Relaxed point defects in BaHfN2 (P4/nmm)

Each is one defect in a periodic cell, named by the atoms that it adds and removes. Nearby atoms may have rearranged, and its site needn't be the most stable one. Unless it was free, the lattice is the bulk crystal's, which may come from another functional.

Hf in place of one N atom (Ba16Hf17N31, charge -2, atomic moments summing to 0.7 μB), relaxed in r2SCAN:
64
Lattice="-8.2648 -8.2648 0 8.2648 -8.2648 0 0 -8.2648 8.3941" pbc="T T T"
N 1.024 -9.315 0.219
N -1.058 -7.232 0.177
N 1.024 -5.149 0.219
N 3.101 -7.232 0.271
Hf -1.077 -13.406 0.647
Hf 3.102 -13.409 0.649
Hf -5.163 -9.319 0.649
Hf 7.187 -9.322 0.648
Hf -1.059 -9.309 0.78
Hf 3.101 -9.315 0.792
Hf -1.059 -5.155 0.78
Hf 3.101 -5.149 0.791
Ba 1.008 -15.496 2.511
N -1.107 -17.621 2.594
N -1.111 -13.373 2.594
N 3.151 -13.365 2.596
N -5.117 -9.364 2.596
N -5.123 -13.381 2.762
N -1.078 -9.339 2.751
N 3.138 -9.348 2.763
N -1.082 -5.124 2.752
Ba -3.115 -11.355 2.92
Ba 5.149 -11.368 2.919
Ba 1.017 -7.229 2.943
Ba -3.008 -15.5 2.984
Ba 1.018 -11.48 2.979
Ba -7.247 -11.254 2.979
Ba -3.232 -7.235 2.964
Hf 1.065 -15.498 5.217
Ba -1.093 -17.611 5.432
Ba 3.157 -17.627 5.416
Ba -1.088 -13.381 5.432
Ba 3.152 -13.364 5.416
Ba -5.176 -13.422 5.481
Ba 7.217 -13.431 5.476
Ba -1.054 -9.297 5.476
Ba 3.094 -9.307 5.481
N 1.01 -19.663 5.737
N -3.159 -15.495 5.735
N 5.184 -15.495 5.737
N -3.112 -11.371 5.684
N 5.153 -11.36 5.683
N 1.01 -11.327 5.737
N 1.019 -7.234 5.68
Hf -7.25 -15.497 7.634
Hf -3.113 -19.624 7.66
Hf 1.021 -19.611 7.701
Hf -3.096 -15.497 7.7
Hf 5.128 -15.497 7.699
Hf -3.113 -11.369 7.661
Hf 1.021 -11.383 7.701
Hf 1.04 -15.497 7.97
N 1.014 -21.688 8.349
N 5.136 -17.576 8.348
N -5.176 -15.497 8.343
N 7.201 -15.497 8.343
N 5.136 -13.418 8.347
N 1.014 -9.306 8.349
N -1.059 -19.614 8.36
N 3.094 -19.622 8.353
N -3.103 -17.568 8.369
N -3.103 -13.425 8.369
N -1.059 -11.38 8.36
N 3.093 -11.371 8.352

Hf in place of one Ba atom (Ba15Hf17N32, charge +2), loosely relaxed in r2SCAN:
64
Lattice="-8.2648 -8.2648 0 8.2648 -8.2648 0 0 -8.2648 8.3941" pbc="T T T"
N 3.075 -11.355 0.019
N -3.121 -9.316 0.01
N -3.119 -5.146 0.003
N 3.073 -3.106 0.026
N -3.081 -13.476 0.139
N -1.033 -11.424 0.118
N 5.184 -9.251 0.135
N -1.031 -3.039 0.115
Hf -0.939 -13.549 0.742
Hf 3.051 -13.46 0.698
Hf -5.22 -9.261 0.699
Hf -1.055 -9.306 0.691
Hf 3.059 -9.278 0.678
Hf 7.322 -9.18 0.741
Hf -1.054 -5.157 0.688
Hf 3.059 -5.186 0.678
N -0.581 -17.065 2.742
N -0.575 -13.938 2.74
N 3.044 -13.461 2.689
N -5.198 -13.43 2.654
N -1.059 -9.308 2.658
N 3.065 -9.301 2.654
N -5.248 -9.243 2.69
N -1.058 -5.156 2.656
Ba -3.215 -15.5 2.932
Ba 5.05 -11.466 2.878
Ba -7.266 -11.357 2.936
Ba 1 -11.377 2.932
Ba -3.226 -11.248 2.883
Ba -3.201 -7.231 2.922
Ba 0.983 -7.231 2.892
Hf 0.675 -15.505 3.236
N 0.855 -15.504 5.318
Ba -1.146 -17.656 5.486
Ba 3.074 -17.568 5.469
Ba 7.218 -13.455 5.453
Ba -5.194 -13.42 5.477
Ba 3.07 -13.426 5.47
Ba -1.136 -13.342 5.481
Ba -1.047 -9.271 5.453
Ba 3.072 -9.304 5.481
N 1.055 -7.23 5.641
N 0.987 -19.631 5.702
N -3.119 -15.496 5.687
N 5.118 -15.494 5.709
N 0.991 -11.36 5.699
N -3.112 -11.299 5.749
N 5.146 -11.431 5.753
Hf 0.964 -15.496 7.513
Hf -7.207 -15.495 7.609
Hf -3.106 -19.677 7.735
Hf 1.006 -19.627 7.67
Hf -3.111 -15.497 7.658
Hf 5.135 -15.495 7.675
Hf 1.007 -11.366 7.668
Hf -3.103 -11.315 7.732
N 3.017 -15.497 8.246
N 1.023 -21.708 8.314
N 0.993 -17.525 8.259
N -5.167 -15.494 8.329
N -1.025 -15.497 8.286
N 7.243 -15.496 8.26
N 0.993 -13.467 8.258
N 1.021 -9.283 8.312
